Relaxed structures: Fm-3m Pb(110) on P21/c HfO2(10-1)

2 cells of Pb(110) on 1 of HfO2(10-1), with [001] along [010]; the film is strained by +4.2% and −4.5% in the plane and −0.4% along its normal. The learned potential PET-MAD placed the film on the substrate, for up to three pairs of terminations. DFT then relaxed up to 6 Å on each side of the interface, with the rest of the substrate held and the rest of the film rigid, and the same atoms of each slab alone.

The interface (Hf20O40Pb14), relaxed in r2SCAN+rVV10:
74
Lattice="5.1704 0 0 0 6.7011 0 0 0 44.8" pbc="T T F"
O 4.761 5.865 6.683
Hf 4.998 0.942 7.62
O 3.947 2.889 7.59
O 1.231 2.549 7.804
Hf 0.091 4.399 7.998
O 0.968 6.367 8.642
O 3.497 0.722 8.85
Hf 2.743 2.687 9.289
O 3.851 4.677 9.493
O 1.332 4.205 9.831
Hf 2.378 6.146 10.043
O 1.713 1.393 10.571
O 4.292 2.514 10.764
Hf 4.954 4.398 11.408
O 3.93 6.389 11.56
O 1.254 5.922 11.829
Hf 0.209 1.22 11.935
O 0.848 3.136 12.6
O 3.433 4.235 12.762
Hf 2.799 6.173 13.397
O 3.837 1.446 13.537
O 1.334 0.967 13.799
Hf 2.371 2.941 13.94
O 1.737 4.879 14.574
O 4.323 5.977 14.737
Hf 4.956 1.214 15.371
O 3.919 3.188 15.511
O 1.252 2.709 15.774
Hf 0.214 4.683 15.914
O 0.848 6.621 16.548
O 3.433 1.018 16.711
Hf 2.799 2.956 17.346
O 3.837 4.93 17.486
O 1.334 4.452 17.748
Hf 2.371 6.426 17.888
O 1.737 1.662 18.523
O 4.323 2.761 18.686
Hf 4.956 4.698 19.32
O 3.919 6.673 19.46
O 1.252 6.194 19.723
Hf 0.214 1.467 19.863
O 0.848 3.404 20.497
O 3.433 4.503 20.66
Hf 2.795 6.429 21.316
O 3.836 1.715 21.43
O 1.34 1.244 21.703
Hf 2.372 3.229 21.835
O 1.727 5.134 22.488
O 4.319 6.252 22.662
Hf 4.96 1.482 23.246
O 3.936 3.426 23.414
O 1.276 2.964 23.728
Hf 0.182 4.959 23.913
O 0.905 0.219 24.433
O 3.522 1.267 24.652
Hf 2.707 3.258 25.219
O 3.812 5.137 25.372
O 1.362 4.746 25.63
Hf 2.387 6.682 25.723
O 2.006 1.881 26.515
Pb 5.008 1.862 27.832
Pb 4.889 5.161 28.009
Pb 2.322 0.07 29.371
Pb 2.279 3.42 29.534
Pb 4.817 1.748 31.179
Pb 4.907 5.137 31.378
Pb 2.305 0.057 33.005
Pb 2.305 3.407 33.005
Pb 4.891 1.738 34.722
Pb 4.891 5.088 34.722
Pb 2.304 0.065 36.542
Pb 2.304 3.416 36.542
Pb 4.893 1.741 38.034
Pb 4.893 5.091 38.034

The strained slab of Fm-3m Pb(110) alone (Pb14), relaxed in r2SCAN+rVV10:
14
Lattice="5.1704 0 0 0 6.7011 0 0 0 24" pbc="T T F"
Pb 4.91 1.662 7.069
Pb 4.911 5.013 7.07
Pb 2.325 3.344 8.439
Pb 2.325 6.695 8.44
Pb 4.911 1.671 10.351
Pb 4.91 5.022 10.352
Pb 2.325 3.343 12.02
Pb 2.325 6.694 12.02
Pb 4.911 1.674 13.737
Pb 4.911 5.024 13.737
Pb 2.324 0.002 15.557
Pb 2.324 3.352 15.557
Pb 4.913 1.677 17.048
Pb 4.913 5.028 17.048
